Relaxed surfaces of Zr2S3 (C2/m)

Miller indices refer to the conventional cell with roughly a = 6.2 Å, b = 10.8 Å, c = 6.3 Å, beta = 109.2°. A slab's termination, or an adsorbate's site, needn't be the most stable one. Unless it was free, the lattice is the bulk crystal's, which may come from another functional.

A (10-1) slab (30 S and 20 Zr atoms), relaxed in PBEsol:
50
Lattice="7.2167 0 0 0 10.7177 0 0 0 25.2934" pbc="T T F"
S 0.026 3.637 7.179
S 0.026 7.08 7.179
S 3.63 3.553 7.397
S 3.63 7.165 7.397
S 3.445 0 7.529
S 0.044 0 7.56
Zr 5.376 5.359 7.723
Zr 1.753 1.869 7.815
Zr 1.816 5.359 7.762
Zr 1.753 8.848 7.815
S 5.435 1.845 10.019
Zr 3.575 3.533 10.048
Zr 3.575 7.185 10.048
S 5.435 8.873 10.019
Zr 3.637 0 10.108
Zr 7.129 0 10.103
S 1.684 5.359 10.136
S 5.447 5.359 10.143
S 1.717 1.817 10.272
S 1.717 8.901 10.272
S 3.472 0 12.61
Zr 5.3 1.854 12.647
S 7.153 3.535 12.611
Zr 1.692 5.359 12.647
Zr 5.3 5.359 12.647
S 7.153 7.183 12.611
Zr 5.3 8.863 12.647
S 7.128 0 12.683
S 3.447 3.535 12.682
S 3.447 7.183 12.682
S 1.667 1.817 15.022
S 1.667 8.901 15.022
Zr 3.471 0 15.19
Zr 6.963 0 15.185
Zr 7.025 3.533 15.246
S 1.699 5.359 15.158
S 5.153 5.359 15.15
Zr 7.025 7.185 15.246
S 5.165 1.845 15.274
S 5.165 8.873 15.274
Zr 1.63 1.869 17.478
Zr 1.568 5.359 17.532
Zr 1.63 8.848 17.478
Zr 5.224 5.359 17.57
S 3.339 0 17.734
S 7.155 0 17.764
S 6.97 3.553 17.896
S 6.97 7.165 17.896
S 3.357 3.637 18.115
S 3.357 7.08 18.115

A (131) slab (30 S and 20 Zr atoms), relaxed in PBEsol:
50
Lattice="8.0539 0 0 3.3024 9.6038 0 0 0 25.2815" pbc="T T F"
S 2.459 7.115 7.162
S 3.982 3.983 7.29
S 7.245 5.51 7.406
S 5.766 8.782 7.445
S 0.886 2.361 7.501
S 5.601 0.707 7.561
Zr 4.899 6.376 7.728
Zr 3.264 1.598 7.805
Zr 9.652 4.791 7.76
Zr 8.166 7.894 7.821
Zr 7.27 5.533 10.048
S 11.309 9.493 10.012
Zr 8.768 2.388 10.087
S 6.347 3.214 10.069
S 1.718 4.816 10.144
S 4.758 6.296 10.113
Zr 5.616 8.77 10.101
Zr 5.728 0.805 10.169
S 3.224 1.624 10.239
S 8.13 7.958 10.253
Zr 0 0 12.641
S 4.031 3.935 12.616
Zr 1.651 4.802 12.641
Zr 4.928 6.388 12.575
S 10.5 7.233 12.618
S 5.791 8.844 12.612
S 5.565 0.76 12.67
S 0.856 2.371 12.664
Zr 6.429 3.216 12.707
S 7.325 5.668 12.665
S 3.227 1.646 15.028
S 8.132 7.98 15.043
S 9.638 4.788 15.138
Zr 5.628 8.799 15.113
Zr 5.741 0.834 15.18
S 6.598 3.307 15.168
Zr 4.086 4.071 15.233
S 5.01 6.389 15.213
Zr 2.589 7.216 15.195
S 0.047 0.111 15.269
Zr 3.19 1.71 17.461
Zr 1.704 4.813 17.521
Zr 8.093 8.005 17.476
Zr 6.458 3.227 17.553
S 5.756 8.897 17.72
S 5.59 0.822 17.836
S 10.47 7.243 17.781
S 4.112 4.094 17.875
S 7.374 5.621 17.991
S 8.897 2.489 18.12

A (001) slab (36 S and 24 Zr atoms), relaxed in PBEsol:
60
Lattice="6.1858 0 0 0 10.7177 0 0 0 32.7707" pbc="T T F"
Zr 1.044 5.359 7.956
S 2.159 3.454 8.827
S 2.159 7.264 8.827
S 5.188 1.801 8.949
S 5.032 5.359 8.881
S 5.188 8.917 8.949
S 2.085 0 9.021
Zr 6.158 0 10.403
Zr 0.08 3.608 10.393
Zr 3.037 5.359 10.418
Zr 0.08 7.11 10.393
Zr 3.089 1.842 10.453
Zr 3.089 8.876 10.453
S 4.159 0 11.975
S 1.008 1.811 11.978
S 4.154 3.576 11.963
S 1.089 5.359 12.027
S 4.154 7.142 11.963
S 1.008 8.907 11.978
Zr 2.091 0 13.48
Zr 5.177 5.359 13.527
S 3.105 1.842 14.81
S 0.048 3.527 14.822
S 0.048 7.19 14.822
S 3.105 8.876 14.81
S 6.154 0 14.896
S 3.061 5.359 14.886
Zr 4.089 0 16.366
Zr 1.008 1.867 16.404
Zr 4.144 3.492 16.367
Zr 1.062 5.359 16.405
Zr 4.144 7.226 16.367
Zr 1.008 8.851 16.404
S 2.091 0 17.885
S 5.104 1.832 17.949
S 5.183 5.359 17.875
S 5.104 8.886 17.949
S 2.047 3.517 17.96
S 2.047 7.201 17.96
Zr 6.16 0 19.244
Zr 3.06 5.359 19.291
S 4.063 0 20.743
S 0.998 1.783 20.807
S 4.143 3.548 20.793
S 0.993 5.359 20.796
S 4.143 7.17 20.793
S 0.998 8.935 20.807
Zr 2.062 3.517 22.318
Zr 2.062 7.2 22.318
Zr 2.115 0 22.352
Zr 5.071 1.751 22.378
Zr 5.18 5.359 22.368
Zr 5.071 8.966 22.378
S 6.149 3.558 23.822
S 3.066 5.359 23.75
S 6.149 7.16 23.822
S 0.12 0 23.889
S 2.993 1.905 23.944
S 2.993 8.812 23.944
Zr 4.107 0 24.815

A (010) slab (18 S and 12 Zr atoms), relaxed in PBEsol:
30
Lattice="6.1858 0 0 -2.0635 5.9236 0 0 0 29.4128" pbc="T T F"
S 4.225 1.406 7.474
S -0.103 4.517 7.474
Zr 0 0 7.978
Zr -1.032 2.962 9.342
Zr 3.093 0 9.372
S 1.141 1.618 9.411
S 2.981 4.306 9.411
Zr 0 0 11.159
S 4.095 1.574 11.177
S 0.027 4.35 11.177
Zr 3.093 0 12.828
S 1.001 1.559 12.892
S 3.122 4.365 12.892
Zr 0 0 14.706
S 4.145 1.487 14.706
Zr 2.061 2.962 14.706
S -0.023 4.436 14.706
S 1.001 1.559 16.521
S 3.122 4.365 16.521
Zr 3.093 0 16.585
S 4.095 1.574 18.236
S 0.027 4.35 18.236
Zr 0 0 18.253
Zr 3.093 0 20.04
S 1.141 1.618 20.002
S 2.981 4.306 20.002
Zr -1.032 2.962 20.071
Zr 0 0 21.435
S 4.225 1.406 21.939
S -0.103 4.517 21.939
